Relaxed structures from a DFT study of a regular O atom near the interface of amorphous SiO2 on amorphous InGaZnO4

They can include metastable forms and reference structures, such as a clean host or a free molecule. Learned potentials proposed many of the starting structures, and made any amorphous part.

A reaction's end (Ga20HIn20O150Si35Zn20, charge +1), relaxed in r2SCAN:
246
Lattice="11 0 0 0 11 0 0 0 26.3236" pbc="T T T"
O 4.752 10.298 0.047
Si 9.321 10.095 0.122
O 7.629 9.981 0.201
O 6.729 1.903 0.43
O 9.78 0.56 0.475
Zn 0.46 5.796 0.549
O 1.548 7.491 0.512
Zn 8.856 2.158 0.583
O 4.648 3.761 0.576
Ga 6.271 0.165 0.723
O 2.161 2.521 0.721
O 2.106 10.434 0.821
In 5.391 5.808 0.917
O 9.558 6.042 0.97
O 6.621 7.483 1.145
O 10.001 9.046 1.188
In 8.611 7.571 1.863
Ga 0.907 8.733 1.885
Zn 3.002 3.887 1.968
O 9.055 3.305 2.126
In 1.894 1.021 2.183
O 1.073 4.762 2.178
O 6.017 10.791 2.487
O 4.286 5.431 2.681
Zn 4.597 9.384 2.701
Ga 10.691 3.652 2.834
O 2.711 8.466 2.834
O 10.968 7.503 3.097
O 5.962 2.866 3.16
O 0.705 10.246 3.152
O 0.439 2.046 3.294
O 3.112 2.54 3.438
Zn 7.829 2.568 3.368
O 3.491 10.94 3.357
O 8.125 8.54 3.631
Ga 5.536 4.536 3.785
Zn 3.65 7.003 3.763
Zn 7.444 10.312 3.775
O 6.994 5.656 3.904
Zn 0.823 5.936 3.858
In 5.029 1.213 4.012
O 8.523 0.909 4.1
Ga 2.228 9.843 4.146
O 5.112 8.245 4.298
O 10.367 4.574 4.481
In 10.594 0.638 4.583
In 9.926 8.214 4.759
Zn 6.829 7.434 4.855
O 2.396 6.146 4.962
Ga 2.503 2.174 5.152
O 6.253 10.905 5.261
O 1.644 0.543 5.409
O 4.744 4.563 5.45
In 8.403 4.973 5.357
O 7.298 3.206 5.547
O 2.536 9.021 5.719
O 10.031 9.987 5.731
O 8.578 6.978 5.849
O 4.176 1.8 5.892
Zn 5.091 9.354 5.968
O 0.151 7.133 6.132
In 7.901 1.225 6.215
O 10.057 1.907 6.236
O 1.84 3.535 6.28
Zn 10.846 3.697 6.278
Ga 3.135 4.955 6.287
Ga 1.881 7.514 6.532
Ga 5.679 3.561 6.733
O 6.238 8.006 6.993
O 9.455 4.827 7.306
In 2.021 10.497 7.271
O 6.15 1.859 7.482
O 2.937 6.339 7.474
Ga 9.945 6.706 7.49
O 4.239 10.149 7.525
O 6.615 4.974 7.635
Ga 4.52 0.981 7.655
Zn 9.933 9.941 7.651
O 7.922 10.748 7.813
O 4 3.884 7.878
Ga 7.458 8.926 7.994
Zn 10.4 1.705 8.229
O 1.61 8.642 8.232
O 2.752 1.251 8.251
O 9.174 8.236 8.265
O 0.289 0.013 8.423
O 8.563 2.276 8.449
Ga 2.385 3.028 8.432
Zn 5.722 6.629 8.399
Ga 7.962 4.042 8.567
O 0.559 3.278 8.764
O 0.278 6.26 8.825
Ga 7.02 1.218 9.124
In 2.289 6.956 9.422
O 4.365 7.609 9.491
O 5.124 0.668 9.58
Ga 10.764 4.726 9.629
O 6.568 3.229 9.746
O 6.824 9.006 9.73
In 4.743 9.601 9.725
Zn 4.819 4.071 9.791
O 8.933 4.767 10.007
Zn 0.928 9.592 9.952
O 3.119 3.026 10.242
O 6.298 6.061 10.447
O 3.481 5.545 10.578
O 2.848 10.121 10.742
O 7.721 0.684 10.754
O 10.337 10.264 10.875
In 3.147 1.123 10.953
In 8.35 9.629 10.987
O 1.402 7.98 11.125
O 0.506 4.914 11.333
Ga 7.936 5.803 11.26
Ga 4.79 6.703 11.324
In 7.501 2.656 11.524
Zn 2.373 4.263 11.529
O 8.973 7.251 11.712
Ga 10.674 0.714 11.941
O 1.243 1.634 11.975
O 9.58 2.318 11.978
O 4.767 8.467 12.055
O 5.599 2.47 12.296
In 0.15 6.88 12.381
O 7.579 4.518 12.548
Zn 10.709 3.831 12.729
In 2.719 8.903 12.747
H 9.187 2.154 12.92
O 7.62 9.475 12.928
O 3.572 1.044 13.059
O 4.574 5.674 13.078
O 2.198 6.833 13.411
Si 5.082 1.491 13.513
O 2.438 4.145 13.462
Ga 5.774 9.157 13.537
O 9.939 10.966 13.496
O 5.941 0.117 13.63
Zn 8.533 7.86 13.602
O 10.227 5.476 13.686
O 10.437 8.326 13.777
O 1.377 10.13 13.764
In 5.964 4.185 13.907
Si 3.129 5.592 13.911
Zn 7.903 0.176 13.951
In 1.953 2.022 14.047
O 8.345 2.053 14.166
Si 10.868 9.818 14.231
O 10.932 2.692 14.277
O 6.637 7.679 14.385
O 4.105 9.192 14.52
O 5.099 2.494 14.755
Si 9.56 2.549 15.153
Si 9.791 5.461 15.248
O 8.665 6.638 15.439
O 3.453 5.596 15.493
O 6.401 5.238 15.55
Si 7.007 6.687 15.634
O 9.16 4.032 15.666
O 10.434 9.99 15.796
O 2.151 2.016 16.024
O 0.088 5.736 16.148
Si 4.091 9.672 16.09
O 5.439 10.555 16.262
O 9.84 1.529 16.362
O 7.951 10.786 16.442
O 2.786 10.514 16.5
Si 9.562 10.978 16.733
Si 3.615 5.086 17.033
O 6.657 7.383 17.042
O 4.414 3.705 17.081
O 4.238 8.444 17.113
Si 6.549 0.167 17.244
Si 2.5 0.978 17.179
O 6.334 1.762 17.398
O 2.115 4.942 17.646
Si 0.61 5.53 17.656
Si 5.276 7.481 17.892
O 3.821 1.382 18.05
Si 4.989 2.502 17.968
O 4.478 6.088 17.976
O 1.284 0.869 18.238
O 0.599 7.016 18.304
O 9.925 10.721 18.273
O 10.608 4.56 18.487
O 6.521 10.498 18.714
Si 10.941 0.7 19.097
O 10.108 2.074 19.291
O 5.764 8.059 19.333
O 5.392 3.077 19.434
O 2.636 8.125 19.616
Si 1.19 7.402 19.743
Si 10.361 3.589 19.76
Si 5.909 9.588 19.901
O 4.388 9.968 20.329
O 3.146 4.005 20.413
O 0.302 0.063 20.526
O 0.206 8.422 20.523
O 1.382 6.044 20.585
O 0.676 3.532 20.683
Si 4.724 3.845 20.674
O 9.127 4.126 20.69
O 5.282 5.357 20.877
Si 3.37 8.841 20.878
Si 1.808 4.58 21.087
O 6.771 9.764 21.248
Si 0.65 9.739 21.37
O 2.227 9.604 21.73
O 4.081 7.669 21.76
O 4.961 3.01 22.038
Si 5.041 6.408 22.082
Si 8.835 3.974 22.274
O 6.509 6.962 22.424
O 7.542 3.052 22.532
O 1.963 4.702 22.684
O 10.875 9.807 22.765
Si 6.788 10.368 22.771
O 6.103 0.832 22.854
O 8.928 8.043 22.866
Si 6.119 2.429 22.997
O 10.171 3.416 22.991
O 8.564 5.413 23.04
O 8.368 10.613 23.094
Si 7.876 6.889 23.235
O 4.402 5.575 23.351
Si 9.462 9.481 23.428
O 6.118 9.374 23.835
Si 2.947 5.06 23.896
O 5.787 2.868 24.528
Si 10.578 3.428 24.562
O 2.362 6.342 24.721
O 0.749 2.346 24.812
O 2.987 3.7 24.795
O 7.587 6.929 24.843
O 9.701 9.438 25.017
O 2.995 0.924 25.132
O 2.823 9.09 25.072
O 10.91 4.918 25.163
O 9.138 3.157 25.305
Si 2.255 2.375 25.425
In 8.71 5.254 25.619
In 6.183 8.459 25.629
Si 2.748 7.577 25.699
Si 3.15 10.475 25.893
Si 5.953 3.216 26.097
O 4.3 7.288 26.181
O 6.882 4.555 26.32

A reaction's end (Ga20HIn20O150Si35Zn20, charge +1), relaxed in r2SCAN:
246
Lattice="11 0 0 0 11 0 0 0 26.3236" pbc="T T T"
Si 9.321 10.086 0.123
O 4.749 10.281 0.09
O 7.629 9.969 0.203
O 6.728 1.889 0.402
O 9.773 0.554 0.47
O 1.565 7.47 0.516
Zn 8.844 2.151 0.607
O 4.655 3.745 0.572
Zn 0.462 5.785 0.582
Ga 6.282 0.158 0.738
O 2.17 2.501 0.739
O 2.09 10.414 0.818
In 5.419 5.791 0.918
O 9.556 6.022 0.997
O 6.65 7.466 1.162
O 10.015 9.039 1.182
In 8.641 7.573 1.898
Ga 0.934 8.737 1.883
Zn 3.017 3.881 1.971
In 1.894 1.004 2.199
O 9.064 3.238 2.186
O 1.079 4.738 2.196
O 6.056 10.802 2.506
O 4.319 5.415 2.675
Zn 4.621 9.392 2.693
O 2.728 8.467 2.83
Ga 10.705 3.624 2.865
O 10.982 7.49 3.083
O 0.739 10.258 3.147
O 6.018 2.855 3.177
O 3.508 10.946 3.336
O 0.479 2.04 3.359
Zn 7.872 2.492 3.463
O 3.159 2.557 3.452
Zn 3.685 7.002 3.736
O 8.172 8.559 3.674
Ga 5.57 4.527 3.783
O 7.03 5.648 3.912
Zn 0.826 5.922 3.881
Zn 7.412 10.3 3.863
In 5.035 1.222 4.01
O 8.563 0.841 4.235
Ga 2.253 9.841 4.15
O 5.147 8.24 4.265
O 10.378 4.545 4.506
In 10.646 0.621 4.659
In 9.974 8.187 4.779
O 2.433 6.149 4.933
Zn 6.846 7.426 4.866
Ga 2.548 2.224 5.164
O 6.181 10.916 5.292
O 1.746 0.579 5.421
O 4.783 4.6 5.449
In 8.419 4.96 5.366
O 7.303 3.179 5.596
O 2.655 9.024 5.712
O 10.559 9.854 5.766
O 4.245 1.898 5.924
O 8.604 6.975 5.863
Zn 5.044 9.334 5.966
O 0.201 7.01 6.101
In 7.916 1.245 6.346
O 10.105 1.88 6.312
O 1.875 3.568 6.309
Zn 10.866 3.673 6.317
Ga 3.174 5 6.277
Ga 1.905 7.532 6.498
Ga 5.661 3.534 6.729
O 6.229 7.973 6.954
O 9.448 4.79 7.302
In 2.004 10.501 7.26
O 3.031 6.404 7.442
Ga 10.006 6.646 7.498
O 8.168 10.543 7.521
Ga 4.517 0.989 7.645
O 6.144 1.858 7.611
Zn 10.038 9.847 7.63
O 4.249 10.168 7.565
O 6.59 4.936 7.684
O 4.018 3.921 7.891
Ga 7.529 8.853 7.902
O 1.567 8.626 8.167
O 2.758 1.277 8.265
Zn 10.363 1.677 8.321
Zn 5.67 6.63 8.344
O 9.227 8.143 8.299
Ga 2.389 3.07 8.403
O 0.316 0.009 8.478
O 8.5 2.247 8.478
Ga 7.979 4.055 8.591
O 0.561 3.253 8.781
O 0.361 6.169 8.78
Ga 6.84 1.488 9.4
In 2.288 6.977 9.388
O 4.365 7.65 9.478
O 6.86 9.107 9.623
O 5.063 0.723 9.68
Ga 10.783 4.694 9.67
In 4.772 9.631 9.716
Zn 4.85 4.141 9.787
O 6.625 3.315 9.94
Zn 0.909 9.606 9.939
O 8.948 4.869 9.969
O 3.127 3.079 10.23
O 6.299 6.134 10.432
O 3.5 5.589 10.562
O 2.801 10.116 10.653
In 3.084 1.128 10.803
O 7.71 0.744 10.861
In 8.375 9.685 10.898
O 10.361 10.326 10.917
O 1.385 7.998 11.089
Ga 7.937 5.865 11.226
O 0.538 4.999 11.338
Ga 4.788 6.779 11.283
O 9.857 2.514 11.531
Zn 2.37 4.317 11.495
O 8.991 7.299 11.689
Ga 10.697 0.893 11.813
In 7.823 2.725 11.758
O 4.774 8.547 12.02
O 1.347 1.704 12.121
O 5.847 2.49 12.419
In 0.133 6.929 12.372
O 7.603 4.661 12.589
Zn 10.729 3.812 12.685
In 2.709 8.984 12.678
O 3.735 0.853 12.801
O 7.61 9.528 12.84
O 4.53 5.736 13.058
Si 5.121 1.435 13.429
O 2.169 6.923 13.409
O 10.03 0.179 13.478
O 2.384 4.239 13.451
Zn 8.504 7.919 13.546
Ga 5.763 9.206 13.534
Zn 7.968 0.241 13.726
O 10.287 5.452 13.69
O 10.387 8.444 13.716
O 5.995 0.135 13.803
In 5.874 4.204 13.803
O 1.399 10.144 13.777
Si 3.091 5.685 13.9
H 10.747 1.652 14.043
In 2.412 2.129 14.011
O 8.104 2.142 14.134
Si 10.873 9.913 14.19
O 10.725 2.603 14.312
O 6.613 7.705 14.32
O 4.607 2.508 14.545
O 4.081 9.207 14.494
Si 9.26 2.596 15.169
Si 9.76 5.5 15.218
O 8.626 6.67 15.364
O 6.363 5.226 15.45
O 3.414 5.658 15.483
O 9.063 4.103 15.65
Si 6.961 6.686 15.552
O 10.37 10.1 15.739
O 1.942 1.926 15.929
Si 4.014 9.632 16.076
O 0.023 5.739 16.169
O 5.345 10.505 16.332
O 9.563 1.573 16.364
O 2.707 10.475 16.487
O 7.86 10.696 16.505
Si 9.449 10.989 16.726
O 4.365 3.71 16.985
Si 3.575 5.104 17.008
O 6.589 7.355 16.968
Si 2.4 0.954 17.115
O 4.138 8.369 17.061
Si 6.472 0.15 17.258
O 6.246 1.76 17.302
O 2.078 4.934 17.619
Si 0.567 5.509 17.665
Si 5.227 7.467 17.848
Si 4.912 2.506 17.896
O 3.724 1.412 17.951
O 4.459 6.056 17.98
O 1.214 0.888 18.204
O 9.88 10.722 18.246
O 0.55 6.986 18.326
O 10.588 4.515 18.492
O 6.439 10.587 18.773
Si 10.895 0.681 19.087
O 10.059 2.047 19.317
O 5.736 8.09 19.262
O 5.319 3.077 19.36
O 2.592 8.076 19.631
Si 10.343 3.559 19.779
Si 1.141 7.367 19.766
Si 5.853 9.594 19.902
O 4.327 9.938 20.334
O 3.128 4.018 20.423
O 0.297 0.023 20.493
O 0.159 8.391 20.537
Si 4.709 3.834 20.642
O 1.318 6.008 20.609
O 0.67 3.485 20.685
O 9.126 4.117 20.713
O 5.293 5.336 20.853
Si 3.331 8.797 20.888
Si 1.78 4.552 21.107
O 6.712 9.725 21.256
Si 0.618 9.713 21.37
O 4.073 7.629 21.748
O 2.188 9.551 21.747
O 4.978 2.978 21.985
Si 5.037 6.372 22.072
Si 8.833 3.951 22.298
O 6.499 6.931 22.429
O 7.547 3.017 22.54
O 1.938 4.669 22.702
O 10.836 9.817 22.756
Si 6.749 10.339 22.777
O 6.073 0.808 22.853
O 8.915 8.023 22.864
Si 6.11 2.407 22.982
O 10.171 3.401 23.015
O 8.553 5.39 23.059
O 8.33 10.586 23.087
Si 7.866 6.868 23.243
O 4.393 5.523 23.324
Si 9.434 9.466 23.427
Si 2.941 5.032 23.9
O 6.086 9.352 23.85
O 5.765 2.861 24.506
Si 10.584 3.418 24.587
O 2.382 6.327 24.716
O 0.751 2.33 24.833
O 2.986 3.677 24.804
O 7.585 6.919 24.851
O 9.685 9.428 25.013
O 3.002 0.905 25.146
O 2.843 9.07 25.08
O 10.92 4.91 25.181
O 9.146 3.153 25.334
Si 2.259 2.353 25.442
In 8.719 5.253 25.633
Si 2.765 7.556 25.704
In 6.194 8.447 25.651
Si 3.153 10.454 25.909
Si 5.949 3.201 26.077
O 4.319 7.266 26.185
O 6.883 4.538 26.294

A reaction's end (Ga20HIn20O150Si35Zn20, charge +1), relaxed in r2SCAN:
246
Lattice="11 0 0 0 11 0 0 0 26.3236" pbc="T T T"
O 6.873 4.551 0.013
Si 9.322 10.098 0.124
O 7.626 9.976 0.184
O 4.721 10.285 0.162
O 6.71 1.899 0.415
O 9.753 0.562 0.511
O 1.552 7.47 0.546
Zn 8.825 2.161 0.647
O 4.639 3.762 0.606
Zn 0.455 5.783 0.601
Ga 6.286 0.163 0.748
O 2.155 2.501 0.763
O 2.054 10.412 0.839
In 5.421 5.808 0.956
O 9.552 6.023 1.032
O 6.655 7.485 1.193
O 10.009 9.04 1.181
In 8.652 7.582 1.936
Ga 0.927 8.752 1.898
Zn 3.026 3.879 1.987
In 1.89 1.009 2.223
O 9.068 3.232 2.232
O 1.081 4.737 2.218
O 6.091 10.808 2.52
O 4.334 5.415 2.713
Zn 4.632 9.398 2.661
O 2.718 8.468 2.836
Ga 10.71 3.624 2.901
O 10.973 7.505 3.117
O 6.043 2.858 3.203
O 0.742 10.266 3.176
O 3.523 10.943 3.325
O 0.496 2.048 3.406
Zn 7.894 2.487 3.528
O 3.184 2.555 3.467
Zn 3.688 7.011 3.739
O 8.191 8.55 3.726
Ga 5.589 4.525 3.812
Zn 0.835 5.93 3.879
Zn 7.421 10.292 3.895
In 5.054 1.215 4.01
O 7.052 5.645 3.957
O 5.153 8.246 4.231
Ga 2.273 9.838 4.155
O 8.587 0.82 4.283
O 10.383 4.563 4.534
In 10.672 0.604 4.696
In 9.992 8.179 4.84
O 2.439 6.155 4.943
Zn 6.84 7.419 4.875
Ga 2.586 2.223 5.181
O 6.17 10.903 5.305
O 1.794 0.574 5.427
In 8.423 4.969 5.431
O 4.809 4.6 5.482
O 7.332 3.162 5.621
O 2.696 9.014 5.715
O 10.655 9.83 5.818
O 4.293 1.909 5.944
O 8.623 6.986 5.941
Zn 5.028 9.32 5.945
O 0.218 6.992 6.171
O 10.147 1.885 6.334
O 1.908 3.56 6.317
Zn 10.904 3.678 6.314
Ga 3.187 4.987 6.277
In 7.946 1.237 6.385
Ga 1.931 7.526 6.501
Ga 5.672 3.502 6.756
O 6.213 7.919 6.898
O 9.488 4.769 7.343
In 2.038 10.498 7.257
O 8.216 10.466 7.429
O 3.026 6.375 7.45
Ga 10.034 6.628 7.572
O 4.277 10.148 7.578
Ga 4.565 0.964 7.655
O 6.183 1.83 7.663
O 6.646 4.898 7.689
Zn 10.076 9.837 7.683
Ga 7.545 8.798 7.803
O 4.058 3.91 7.934
O 1.62 8.617 8.183
O 2.818 1.258 8.279
Zn 10.428 1.687 8.33
Zn 5.699 6.588 8.34
O 9.228 8.126 8.367
O 0.373 0.016 8.484
O 8.533 2.169 8.496
Ga 2.444 3.045 8.452
Ga 8.027 3.994 8.6
O 0.617 3.262 8.8
O 0.356 6.18 8.908
In 2.334 6.946 9.391
Ga 6.892 1.426 9.487
O 4.394 7.604 9.47
O 6.842 9.069 9.509
O 5.121 0.672 9.732
Ga 10.83 4.657 9.749
In 4.786 9.585 9.713
Zn 4.898 4.092 9.836
O 6.684 3.28 9.95
Zn 0.993 9.589 9.918
O 8.98 4.808 10.002
O 3.171 3.038 10.273
O 6.306 6.089 10.416
O 3.527 5.563 10.583
O 2.872 10.075 10.718
O 10.298 10.117 10.744
In 8.401 9.342 10.796
In 3.18 1.095 10.879
O 7.79 0.7 10.986
O 1.423 7.974 11.088
O 9.832 2.381 11.216
Ga 7.932 5.806 11.214
Ga 4.814 6.741 11.306
Zn 2.464 4.283 11.54
O 0.544 4.846 11.461
Ga 10.543 0.691 11.643
H 10.494 2.984 11.588
O 8.979 7.262 11.624
In 7.774 2.779 11.809
O 1.242 1.34 11.858
O 4.765 8.492 12.03
O 5.705 2.523 12.334
In 0.103 6.909 12.262
O 7.583 4.699 12.636
In 2.711 8.94 12.69
O 7.521 9.364 12.687
O 3.606 1.056 12.982
O 4.592 5.787 13.102
Zn 7.852 0.236 13.189
O 9.896 0.009 13.28
O 2.185 6.979 13.433
Si 5.097 1.522 13.496
Zn 0.535 4.198 13.474
O 2.448 4.34 13.489
Ga 5.74 9.202 13.52
O 5.928 0.114 13.582
Zn 8.465 7.88 13.567
O 10.366 8.367 13.633
O 10.287 5.612 13.734
O 8.217 2.072 13.836
O 1.299 10.16 13.812
In 1.728 1.31 13.945
In 5.915 4.204 13.926
Si 3.156 5.776 13.933
O 10.864 2.543 14.034
Si 10.72 9.854 14.112
O 6.632 7.807 14.453
O 4.041 9.248 14.494
O 5.101 2.486 14.768
Si 9.431 2.497 14.838
Si 9.697 5.466 15.237
O 9.074 3.986 15.394
O 6.319 5.317 15.54
O 3.419 5.765 15.524
O 8.604 6.651 15.454
O 10.216 9.999 15.641
Si 6.948 6.752 15.664
O 2.1 1.95 15.8
O 9.624 1.513 16.099
Si 4.018 9.701 16.078
O 10.968 5.612 16.2
O 5.322 10.628 16.274
O 2.688 10.514 16.494
Si 9.408 0 16.633
O 7.82 10.728 16.601
O 4.387 3.788 17.015
Si 3.568 5.158 17.031
Si 2.436 1.036 17.071
O 6.605 7.401 17.094
O 4.184 8.463 17.088
Si 6.429 0.208 17.286
O 6.275 1.817 17.391
O 2.069 4.927 17.622
Si 0.549 5.469 17.691
O 3.739 1.473 17.937
Si 4.927 2.572 17.909
Si 5.208 7.523 17.916
O 4.402 6.134 18.024
O 1.217 1.065 18.125
O 9.957 10.767 18.122
O 0.526 6.962 18.318
O 10.583 4.494 18.545
O 6.297 10.601 18.783
Si 10.926 0.72 19.005
O 10.035 2.032 19.334
O 5.29 3.127 19.394
O 5.666 8.116 19.356
O 2.539 8.057 19.672
Si 10.324 3.534 19.822
Si 1.08 7.354 19.773
Si 5.76 9.637 19.954
O 0.378 0.001 20.367
O 3.094 4.071 20.448
O 4.233 9.953 20.407
O 0.083 8.386 20.517
O 1.225 6 20.634
O 0.646 3.462 20.74
Si 4.674 3.873 20.67
O 9.098 4.094 20.743
O 5.273 5.367 20.893
Si 3.26 8.782 20.94
Si 1.735 4.562 21.141
Si 0.557 9.722 21.321
O 6.638 9.79 21.296
O 4.017 7.63 21.805
O 2.094 9.5 21.797
O 4.932 3.012 22.015
Si 5.008 6.391 22.116
Si 8.797 3.954 22.326
O 6.464 6.966 22.478
O 7.505 3.03 22.575
O 1.912 4.693 22.734
O 10.708 9.931 22.655
Si 6.656 10.367 22.83
O 5.991 0.84 22.913
O 8.881 8.055 22.889
Si 6.059 2.439 23.015
O 10.132 3.404 23.051
O 8.528 5.407 23.066
O 8.229 10.605 23.175
Si 7.847 6.884 23.264
O 4.377 5.529 23.367
Si 9.381 9.514 23.429
Si 2.923 5.033 23.931
O 5.978 9.374 23.89
O 5.73 2.906 24.538
Si 10.559 3.421 24.618
O 2.964 3.671 24.825
O 2.371 6.321 24.763
O 0.726 2.331 24.862
O 7.581 6.932 24.877
O 9.723 9.482 25.002
O 2.834 9.068 25.114
O 2.983 0.901 25.176
O 10.902 4.915 25.203
O 9.126 3.164 25.376
Si 2.237 2.349 25.465
In 8.707 5.266 25.666
Si 2.756 7.555 25.74
In 6.182 8.448 25.672
Si 3.134 10.453 25.943
Si 5.931 3.219 26.109
O 4.31 7.273 26.227

A reaction's end (Ga20HIn20O150Si35Zn20, charge +1), relaxed in HSE06:
246
Lattice="11 0 0 0 11 0 0 0 26.3236" pbc="T T T"
O 4.756 10.306 0.029
Si 9.313 10.08 0.098
O 7.623 9.964 0.198
O 9.763 0.548 0.414
O 6.718 1.892 0.405
O 1.568 7.484 0.519
Zn 8.846 2.149 0.565
O 4.655 3.753 0.561
Zn 0.442 5.806 0.577
Ga 6.27 0.155 0.719
O 2.171 2.49 0.728
O 2.129 10.43 0.818
In 5.402 5.792 0.906
O 9.536 6.046 0.989
O 6.65 7.451 1.117
O 10.008 9.048 1.167
In 8.62 7.605 1.854
Ga 0.939 8.735 1.894
Zn 3.007 3.871 1.966
In 1.901 1.001 2.194
O 9.071 3.221 2.159
O 1.059 4.732 2.184
O 6.032 10.793 2.485
O 4.323 5.413 2.669
Zn 4.601 9.397 2.726
O 2.727 8.472 2.845
Ga 10.7 3.61 2.854
O 10.992 7.496 3.084
O 0.745 10.263 3.123
O 5.999 2.839 3.204
O 0.464 2.02 3.335
O 3.133 2.546 3.446
Zn 7.859 2.49 3.418
O 3.495 10.948 3.365
O 8.165 8.562 3.633
Zn 3.671 6.996 3.748
Ga 5.55 4.514 3.789
Zn 7.41 10.312 3.836
O 7.014 5.616 3.909
Zn 0.818 5.912 3.868
In 5.023 1.211 4.019
O 8.549 0.857 4.223
Ga 2.229 9.846 4.161
O 5.139 8.231 4.283
O 10.363 4.53 4.492
In 10.627 0.626 4.643
Zn 6.847 7.412 4.818
In 9.951 8.166 4.755
O 2.416 6.142 4.939
Ga 2.529 2.204 5.157
In 8.419 4.96 5.348
O 6.183 10.917 5.276
O 1.71 0.568 5.422
O 4.759 4.584 5.454
O 7.295 3.2 5.618
O 2.607 9.022 5.72
O 10.505 9.851 5.704
O 8.58 6.969 5.813
O 4.216 1.868 5.906
Zn 5.075 9.334 5.98
O 0.176 7.025 6.105
In 7.902 1.26 6.33
O 10.083 1.877 6.299
O 1.859 3.554 6.292
Zn 10.85 3.669 6.313
Ga 3.15 4.986 6.282
Ga 1.881 7.526 6.507
Ga 5.663 3.558 6.739
O 6.238 7.995 6.992
O 9.43 4.811 7.291
In 1.994 10.495 7.263
O 2.977 6.382 7.452
Ga 10.006 6.647 7.507
O 8.167 10.566 7.499
Ga 4.491 0.998 7.627
O 6.115 1.869 7.597
Zn 10.03 9.848 7.573
O 4.238 10.175 7.557
O 6.568 4.94 7.713
O 3.988 3.899 7.882
Ga 7.533 8.89 7.914
O 2.738 1.267 8.245
O 1.57 8.627 8.181
Zn 10.34 1.668 8.308
O 9.218 8.149 8.262
Ga 2.364 3.049 8.401
Zn 5.717 6.662 8.389
O 8.474 2.261 8.465
O 0.296 10.993 8.456
Ga 7.974 4.064 8.583
O 0.54 3.258 8.764
O 0.349 6.176 8.798
Ga 6.803 1.52 9.382
In 2.288 6.983 9.395
O 4.357 7.666 9.495
O 6.861 9.164 9.628
O 5.039 0.73 9.668
Ga 10.783 4.695 9.677
In 4.753 9.645 9.69
Zn 4.814 4.12 9.766
O 6.602 3.33 9.942
O 8.948 4.85 9.968
Zn 0.896 9.605 9.951
O 3.092 3.061 10.226
O 6.332 6.197 10.44
O 3.522 5.586 10.555
O 2.803 10.124 10.667
O 7.686 0.791 10.831
In 3.089 1.125 10.834
In 8.347 9.783 10.903
O 10.345 10.357 10.92
O 1.389 7.987 11.104
Ga 7.954 5.86 11.23
O 0.537 4.984 11.345
Ga 4.8 6.782 11.285
Zn 2.376 4.329 11.494
O 9.855 2.493 11.576
In 7.828 2.731 11.743
O 9.029 7.253 11.72
Ga 10.713 0.887 11.866
O 4.764 8.531 12.049
O 1.362 1.689 12.162
O 5.881 2.492 12.445
In 0.136 6.915 12.386
O 7.604 4.647 12.575
Zn 10.732 3.8 12.708
In 2.711 8.955 12.691
O 3.759 0.889 12.813
O 7.616 9.541 12.834
O 4.548 5.724 13.059
Si 5.149 1.443 13.446
O 2.188 6.904 13.408
O 10.048 0.156 13.512
O 2.415 4.23 13.45
Zn 8.517 7.926 13.532
Ga 5.768 9.202 13.541
O 10.312 5.436 13.715
O 10.399 8.428 13.736
O 6.003 0.131 13.811
Zn 7.979 0.229 13.799
In 5.899 4.208 13.807
O 1.41 10.103 13.791
Si 3.115 5.674 13.903
In 2.454 2.147 14.029
H 10.781 1.647 14.097
O 8.124 2.129 14.174
Si 10.888 9.89 14.216
O 10.739 2.595 14.345
O 6.649 7.729 14.344
O 4.099 9.211 14.51
O 4.64 2.518 14.556
Si 9.278 2.587 15.2
Si 9.778 5.49 15.237
O 6.382 5.24 15.438
O 8.648 6.659 15.374
O 3.43 5.646 15.485
Si 6.991 6.689 15.56
O 9.085 4.095 15.676
O 10.379 10.081 15.762
O 1.968 1.891 15.926
Si 4.04 9.63 16.088
O 0.037 5.741 16.185
O 5.362 10.515 16.344
O 9.59 1.561 16.389
O 2.732 10.456 16.513
O 7.875 10.707 16.521
Si 9.467 10.98 16.747
O 4.37 3.71 17.003
Si 3.591 5.107 17.013
O 6.624 7.34 16.983
Si 2.416 0.936 17.124
O 4.182 8.366 17.065
Si 6.484 0.156 17.274
O 6.252 1.762 17.329
O 2.096 4.954 17.626
Si 0.581 5.513 17.677
Si 4.914 2.505 17.912
Si 5.261 7.461 17.852
O 3.73 1.411 17.961
O 4.482 6.058 17.976
O 1.229 0.869 18.208
O 0.548 6.986 18.34
O 9.895 10.71 18.265
O 10.611 4.508 18.496
O 6.452 10.583 18.78
Si 10.915 0.67 19.096
O 10.087 2.038 19.318
O 5.761 8.087 19.265
O 5.311 3.072 19.376
O 2.59 8.084 19.633
Si 10.353 3.552 19.777
Si 1.145 7.368 19.774
Si 5.866 9.589 19.904
O 4.339 9.927 20.331
O 0.316 0.017 20.502
O 3.123 4.001 20.454
O 1.336 6.008 20.608
O 0.169 8.388 20.552
O 0.665 3.494 20.7
Si 4.704 3.823 20.658
O 9.12 4.096 20.692
O 5.282 5.326 20.861
Si 3.337 8.796 20.886
Si 1.777 4.554 21.119
O 6.722 9.731 21.253
Si 0.632 9.709 21.379
O 4.071 7.625 21.74
O 2.201 9.551 21.75
O 4.985 2.967 21.994
Si 5.029 6.368 22.07
Si 8.829 3.951 22.277
O 6.487 6.928 22.426
O 7.55 3.015 22.534
O 1.922 4.688 22.712
O 8.909 8.022 22.837
O 10.848 9.807 22.762
Si 6.766 10.341 22.77
O 6.091 0.806 22.861
Si 6.121 2.402 22.985
O 10.166 3.413 23.002
O 8.55 5.395 23.009
O 8.347 10.585 23.068
Si 7.867 6.863 23.215
O 4.376 5.531 23.322
Si 9.436 9.455 23.411
O 6.115 9.35 23.84
Si 2.93 5.042 23.904
O 5.778 2.86 24.506
Si 10.572 3.448 24.572
O 2.38 6.332 24.73
O 0.734 2.362 24.835
O 2.976 3.684 24.801
O 7.595 6.908 24.822
O 9.664 9.4 24.998
O 2.973 0.911 25.117
O 2.834 9.078 25.075
O 10.893 4.937 25.169
O 9.135 3.184 25.315
Si 2.244 2.359 25.431
In 8.705 5.265 25.638
In 6.198 8.44 25.626
Si 2.763 7.569 25.705
Si 3.156 10.469 25.886
Si 5.95 3.205 26.075
O 4.316 7.277 26.18
O 6.874 4.545 26.295
